Relaxed point defects in HgTe (Pnnm)

Each is one defect in a periodic cell, named by the atoms that it adds and removes. Nearby atoms may have rearranged, and its site needn't be the most stable one. Unless it was free, the lattice is the bulk crystal's, which may come from another functional.

One Te vacancy (Hg24Te23, charge -3, atomic moments summing to 0.6 μB), loosely relaxed in r2SCAN+rVV10:
47
Lattice="7.971 -7.3365 0 -7.971 -7.3365 0 0 0 -13.5797" pbc="T T T"
Hg -1.981 -11.538 -13.546
Te 4.718 -9.101 -13.508
Te -3.192 -9.028 -13.523
Hg -2.011 -4.247 -13.427
Hg 1.802 -3.254 -13.444
Hg -4.253 -6.11 -12.491
Te 0.872 -9.334 -11.505
Te -0.748 -12.757 -11.348
Hg 6.272 -8.093 -11.344
Hg -1.794 -7.941 -11.27
Hg 2.039 -6.844 -11.287
Te 1.098 -1.619 -11.342
Te -0.7 -5.347 -11.168
Te -4.951 -5.683 -9.352
Hg 1.811 -3.148 -9.155
Hg -1.963 -11.574 -9.132
Hg 1.877 -10.492 -9.142
Te -3.187 -9.06 -9.069
Te 4.79 -9.034 -9.097
Te 3.16 -5.582 -9.025
Hg -2.353 -4.39 -9.001
Hg -5.871 -6.647 -6.881
Te -0.853 -12.709 -6.768
Te 0.772 -9.315 -6.814
Hg -2.044 -7.894 -6.787
Hg 5.983 -7.939 -6.798
Hg 1.916 -6.791 -6.797
Te -0.891 -5.358 -6.76
Te 0.816 -1.879 -6.807
Hg -2.144 -11.534 -4.533
Te -3.281 -8.994 -4.501
Te 4.729 -9.01 -4.498
Te 3.037 -5.562 -4.523
Hg -2.31 -4.331 -4.522
Hg 1.846 -10.468 -4.444
Te -4.963 -5.664 -4.384
Hg 1.793 -3.049 -4.444
Te -0.95 -12.739 -2.307
Hg 1.887 -6.796 -2.26
Te 0.728 -9.287 -2.157
Hg 6.044 -8.039 -2.176
Hg -1.962 -7.917 -2.225
Te -0.9 -5.315 -2.234
Te 0.894 -1.799 -2.121
Hg -5.92 -6.393 -1.541
Hg 1.94 -11.258 -0.07
Te 3.163 -5.64 -0.016
